Relaxed structures: amorphous Ni53Co30B17

A learned potential made each cell by melting and quenching, and DFT then relaxed it at 0 K.

A cell of the glass, with its volume free (B17Co29Ni52), relaxed in r2SCAN:
98
Lattice="9.8897 0 0 0 9.8897 0 0 0 9.8897" pbc="T T T"
Ni 1.319 0.118 0.14
Ni 3.737 3.789 0.262
Co 0.422 5.339 0.418
Co 4.87 9.704 0.411
Ni 8.015 8.925 0.518
Co 6.167 3.495 0.768
B 4.759 7.578 1.039
B 2.998 0.386 1.13
Ni 9.292 1.076 1.131
B 1.901 3.966 1.132
Co 7.067 6.569 1.054
Ni 2.81 8.269 1.082
Co 6.707 0.97 1.16
Ni 2.701 5.839 1.292
Ni 0.178 7.586 1.311
Ni 9.313 3.506 1.477
Ni 4.532 1.931 1.602
Co 5.119 5.503 1.601
Ni 2.045 1.982 1.917
B 7.394 4.466 2.048
Ni 6.204 8.535 2.181
B 8.197 7.773 2.263
Co 8.856 5.812 2.499
Ni 7.64 2.475 2.645
Ni 0.963 9.441 2.583
Ni 3.324 3.95 2.665
Ni 3.912 9.761 2.734
Ni 1.045 4.716 2.786
Ni 4.104 7.43 2.911
Ni 8.299 9.697 3.001
Ni 5.598 3.555 3.076
Ni 0.064 1.817 3.229
Ni 1.749 7.063 3.153
B 9.723 7.703 3.285
Ni 6.025 1.033 3.604
Co 6.86 5.545 3.736
Ni 3.914 1.972 3.908
Co 4.498 5.514 4.006
B 2.723 8.644 3.992
B 6.542 9.11 3.977
Ni 9.035 3.834 4.149
Co 2.017 0.62 4.29
Co 1.815 3.069 4.279
B 9.807 0.248 4.4
Ni 8.068 7.675 4.41
Ni 0.086 6.065 4.647
Ni 5.688 7.485 4.732
Ni 8.088 1.475 4.848
Co 2.28 5.245 4.798
Ni 0.799 8.383 4.962
Ni 4.468 9.565 5.016
Co 6.632 3.368 5.191
Co 3.352 7.255 5.326
Ni 4.132 3.737 5.404
Co 0.395 1.983 5.655
Ni 8.109 5.279 5.813
Ni 6.816 9.407 5.826
Ni 2.885 1.791 6.023
B 8.524 3.188 6.023
Ni 5.771 5.459 6.112
Co 5.286 1.665 6.16
B 6.984 7.295 6.25
Ni 9.233 9.801 6.294
Co 2.606 9.288 6.357
Ni 9.043 7.301 6.618
Co 1.573 3.879 6.652
Co 1.363 6.402 6.758
B 5.396 3.635 7.028
Ni 3.595 5.502 7.032
Ni 4.993 7.587 7.123
Co 7.476 1.388 7.24
B 2.959 7.42 7.516
B 3.734 0.947 7.625
Ni 7.323 3.802 7.614
Co 9.54 2.643 7.682
Co 0.81 8.65 7.703
Ni 1.529 1.121 7.781
Ni 3.598 3.163 7.78
Co 9.529 5.086 7.763
Ni 5.421 9.798 7.842
Ni 7.117 6.279 7.939
Ni 7.651 8.727 7.923
Co 9.2 0.497 8.684
Ni 5.574 2.157 8.749
Ni 3.209 9.047 8.66
Co 5.417 4.837 8.759
Co 2.072 4.902 8.765
B 6.951 0.41 9.075
Ni 8.973 7.009 9.115
Co 1.573 7.143 9.238
B 9.441 3.739 9.328
Co 3.933 6.606 9.274
Ni 5.967 7.87 9.377
Ni 3.28 1.528 9.465
Ni 7.946 2.358 9.527
B 9.844 8.692 9.592
Ni 1.159 2.716 9.658
Co 7.906 4.846 9.804

A cell of the glass, with its volume free (B17Co31Ni54), relaxed in r2SCAN:
102
Lattice="10.0393 0 0 0 10.0393 0 0 0 10.0393" pbc="T T T"
B 8.876 5.138 0.449
Ni 9.554 7.771 0.369
Co 7.445 6.552 0.533
Ni 0.749 5.615 0.569
Ni 9.819 3.435 0.819
Co 1.928 1.901 0.999
Co 3.021 5.912 1.035
Ni 8.049 1.77 1.152
Ni 5.202 6.503 1.245
Ni 0.021 0.014 1.343
Ni 1.799 7.905 1.269
Ni 6.229 0.198 1.409
Ni 4.874 4.146 1.518
Ni 7.361 4.376 1.547
Ni 4.366 1.689 1.729
Co 4.171 8.892 1.73
B 6.085 8.157 1.895
B 6.281 2.643 2.004
Co 2.143 3.965 2.036
Ni 8 8.554 1.998
Co 9.13 6.263 2.277
Ni 2.24 0.022 2.354
B 1.361 6.194 2.474
Co 0.057 2.045 2.633
Co 6.848 6.431 2.978
Co 0.275 8.373 3.042
Co 0.129 4.41 3.078
Ni 7.956 2.934 3.289
Co 3.705 5.37 3.283
Co 8.49 0.426 3.352
B 0.573 0.291 3.462
Ni 3.842 2.962 3.534
Ni 4.82 7.356 3.482
Ni 2.532 7.494 3.497
Ni 6.064 1.52 3.595
Ni 5.917 4.215 3.673
Ni 6.298 9.174 3.694
Co 4.051 0.405 3.884
Ni 1.863 1.81 4.135
Co 8.473 7.549 4.169
Co 0.527 6.343 4.424
Ni 8.179 5.109 4.488
Ni 1.923 9.534 4.741
Ni 9.69 2.981 4.821
Ni 1.99 4.263 4.824
B 4.137 4.316 5.004
B 7.059 3.551 5.174
Ni 4.169 8.615 5.34
Co 9.922 0.737 5.394
Ni 7.702 1.667 5.351
B 3.229 2.688 5.404
Co 6.348 7.373 5.384
B 1.908 7.661 5.36
Ni 7.908 9.306 5.486
Co 3.344 6.234 5.608
Ni 5.256 2.664 5.656
Ni 0.091 8.416 5.733
Ni 5.796 0.299 5.948
Ni 5.726 5.156 5.924
Ni 3.218 0.862 6.192
Co 9.895 4.775 6.191
Co 8.416 6.707 6.391
Co 1.387 2.549 6.456
Ni 3.518 3.973 6.939
Co 7.78 4.432 6.896
Co 1.155 6.517 6.898
B 1.642 4.538 6.975
Ni 2.501 8.54 7.081
Ni 9.191 2.476 7.18
Ni 4.829 7.161 7.254
Ni 0.924 0.239 7.531
Co 8.379 0.374 7.453
Ni 6.852 2.269 7.461
Ni 6.89 8.51 7.501
Ni 4.606 9.423 7.73
Ni 4.51 1.876 7.946
B 2.993 6.79 7.894
Ni 9.423 8.315 7.948
B 2.922 0.34 8.144
Ni 5.582 4.057 8.191
Co 6.757 6.131 8.228
Ni 0.319 3.954 8.512
Ni 2.138 2.149 8.612
Co 9.15 6.007 8.626
Ni 2.296 5.165 8.742
Ni 6.317 0.497 8.847
Ni 1.387 7.493 9.008
B 7.873 7.725 9.054
B 7.9 1.748 9.161
Ni 7.898 3.839 9.228
Co 4.491 5.838 9.157
B 0.09 9.528 9.322
Ni 9.882 1.51 9.368
Co 3.625 8.011 9.55
Co 3.697 3.404 9.764
Co 5.957 8.376 9.806
Ni 8.192 9.666 9.825
Ni 1.923 9.831 9.815
Ni 4.17 0.472 9.856
Co 5.979 2.517 10.004
B 1.605 3.689 10.035
B 6.122 4.869 10.018

A cell of the glass, with its volume free (B17Co29Ni52), relaxed in r2SCAN:
98
Lattice="9.9006 0 0 0 9.9006 0 0 0 9.9006" pbc="T T T"
B 4.915 6.207 0.007
Ni 5.43 8.166 0.025
Ni 6.026 4.493 0.143
Co 7.977 3.147 0.345
Co 9.891 4.808 0.408
Ni 3.221 7.449 0.457
Ni 5.632 2.118 0.638
Co 0.736 7.357 0.671
Ni 2.881 2.048 0.846
Ni 3.938 9.878 0.77
Ni 0.258 1.998 0.855
Ni 8.899 9.323 0.939
B 8.162 1.274 1.124
Ni 8.455 6.787 1.258
Ni 1.407 9.762 1.389
B 4.245 3.407 1.454
B 7.801 4.807 1.533
Ni 3.957 5.372 1.541
Ni 6.196 6.403 1.533
Co 6.444 9.825 1.541
B 1.99 6.004 1.62
Ni 1.904 4 1.8
Co 4.73 8.27 2.355
Co 6.03 3.934 2.549
Co 4.572 1.684 2.623
Ni 9.099 3.436 2.573
Ni 2.259 7.77 2.569
Co 7.068 1.884 2.732
Ni 9.189 0.711 2.822
Ni 0.315 5.802 2.804
Ni 9.793 8.334 2.82
Co 1.505 1.761 2.907
Ni 7.169 8.034 3.031
Ni 3.11 0.018 3.186
Co 7.641 5.416 3.426
Co 3.91 3.903 3.51
Co 4.946 6.299 3.552
Co 2.623 5.845 3.821
Co 5.458 9.808 3.992
Ni 1.291 3.722 4.131
B 9.323 4.511 4.26
Co 8.85 7.072 4.51
B 6.629 6.703 4.57
Ni 3.669 8.097 4.606
Co 9.689 1.919 4.692
Ni 3.226 2.024 4.705
Ni 5.602 2.301 4.651
Ni 7.754 3.349 4.744
Ni 1.297 7.9 4.718
Ni 7.534 0.817 4.79
Ni 1.617 0.401 4.949
Ni 5.732 4.644 5.028
Co 9.37 9.378 5.021
Co 0.662 5.724 5.285
Ni 6.996 8.444 5.438
B 1.572 2.504 5.819
Ni 2.895 4.294 5.757
Ni 5.112 6.746 5.955
Ni 3.997 0.129 6.088
Ni 9.793 3.684 6.211
Co 7.483 6.075 6.283
Ni 2.635 6.6 6.282
B 6.497 3.386 6.423
Co 4.454 2.741 6.642
Co 6.092 0.959 6.682
Co 9.685 7.574 6.696
B 3.848 8.12 6.682
Co 8.091 2.129 6.813
B 2.506 1.215 6.86
B 9.272 5.543 6.886
Co 1.793 9.046 6.882
Ni 0.386 1.185 6.956
Ni 8.199 9.626 7.115
B 7.619 7.709 7.353
Ni 5.35 4.762 7.455
Ni 5.724 8.567 7.453
B 3.253 4.884 7.649
Ni 1.098 5.128 7.646
Ni 2.232 3.029 7.765
Ni 7.957 4.371 7.91
Ni 4.089 6.648 8.206
Ni 6.281 2.685 8.359
Ni 1.693 7.283 8.395
Co 3.573 9.08 8.448
Ni 4.101 1.414 8.471
Ni 9.838 2.998 8.587
Ni 6.588 6.424 8.625
Co 9.141 6.545 8.741
Co 0.074 9.031 8.694
Ni 1.729 0.891 8.944
Co 6.153 0.367 9.044
Ni 8.471 1.072 9.044
Ni 7.652 8.461 9.202
Ni 3.978 3.704 9.297
Co 2.289 5.28 9.608
B 1.944 8.884 9.629
B 1.568 3.268 9.748
B 7.872 5.318 9.759

A cell of the glass, with its volume free (B17Co31Ni54), relaxed in r2SCAN:
102
Lattice="10.0601 0 0 0 10.0601 0 0 0 10.0601" pbc="T T T"
B 4.239 8.736 0.05
Ni 5.991 2.331 0.292
Co 8.098 6.407 0.261
B 1.649 7.144 0.339
Ni 9.717 0.426 0.364
Co 7.947 4.089 0.375
Ni 5.73 4.995 0.715
Ni 9.919 8.024 0.745
B 7.011 0.449 0.779
Co 3.817 1.04 0.909
B 3.703 4.795 0.858
Ni 0.163 5.47 0.856
Co 1.999 3.6 0.994
Ni 3.833 6.887 1.048
Co 2.424 8.976 1.038
Ni 8.157 1.976 1.306
B 2.166 5.627 1.281
Ni 6.517 7.581 1.442
Co 1.57 1.112 1.671
Ni 4.386 3.155 1.933
Ni 4.807 9.12 1.953
B 7.168 5.733 2.07
Co 0.128 2.844 2.19
Ni 8.054 9.588 2.184
B 9.574 0.873 2.322
Ni 6.023 1.077 2.396
Ni 6.697 3.621 2.452
Co 1.41 7.084 2.509
Co 0.491 9.227 2.615
Ni 8.754 4.667 2.707
Ni 8.709 7.158 2.674
Ni 5.333 6.101 2.818
Ni 3.271 5.086 2.949
Co 1.04 4.797 3.076
Ni 2.958 0.066 3.256
Ni 2.443 2.735 3.297
Ni 3.566 7.632 3.47
Ni 8.353 1.726 3.635
Co 6.624 8.278 3.66
B 6.44 2.313 3.915
Co 0.705 1.04 4.052
B 0.048 7.666 4.141
Ni 4.557 1.528 4.256
Ni 5.164 3.894 4.279
Ni 7.082 5.931 4.271
Co 0.043 3.27 4.501
Ni 8.934 9.382 4.492
Co 4.807 9.242 4.645
Ni 9.627 5.73 4.717
B 8.353 7.392 4.687
Ni 1.647 8.759 4.675
Co 6.756 0.384 4.754
B 2.592 1.501 4.766
Co 7.84 3.725 4.847
Co 1.895 6.443 4.854
Co 4.346 5.839 5.041
Ni 2.173 4.191 5.28
B 6.281 4.84 5.762
Co 6.233 2.477 5.941
Ni 3.605 7.821 5.92
Co 8.748 1.527 5.971
Ni 7.158 8.334 6.056
Co 3.084 0.196 6.191
B 5.065 0.772 6.162
Ni 1.342 2.021 6.213
Ni 3.685 2.605 6.19
Ni 9.572 7.664 6.252
Ni 0.446 9.93 6.318
Ni 8.031 5.515 6.512
Ni 9.626 3.612 6.757
Ni 0.765 5.636 6.901
Co 5.618 6.613 6.891
Co 3.071 5.793 7.041
Co 6.93 0.497 7.08
Ni 5.05 4.223 7.131
Co 1.683 8.032 7.051
Ni 5.034 9.063 7.27
B 1.717 0.547 7.703
Co 7.551 3.11 7.826
B 3.042 1.855 7.884
Co 1.787 3.596 7.876
Co 8.895 9.392 7.891
Ni 9.934 1.515 8.077
Ni 5.125 1.82 8.055
Ni 7.989 7.21 8.107
B 6.841 8.814 8.133
Ni 9.258 4.989 8.642
Ni 6.779 5.267 8.592
Ni 3.407 0.021 8.736
Co 0.238 7.114 8.69
Ni 3.062 7.63 8.892
B 5.677 3.686 8.978
Ni 4.348 5.522 8.968
Ni 7.809 1.186 9.123
Ni 1.129 9.276 9.053
Co 5.701 7.464 9.244
Ni 1.987 5.422 9.288
Ni 1.811 1.654 9.477
Co 3.738 3.219 9.464
Ni 5.698 9.946 9.53
Ni 9.963 3.053 9.836
Ni 7.834 8.855 9.937
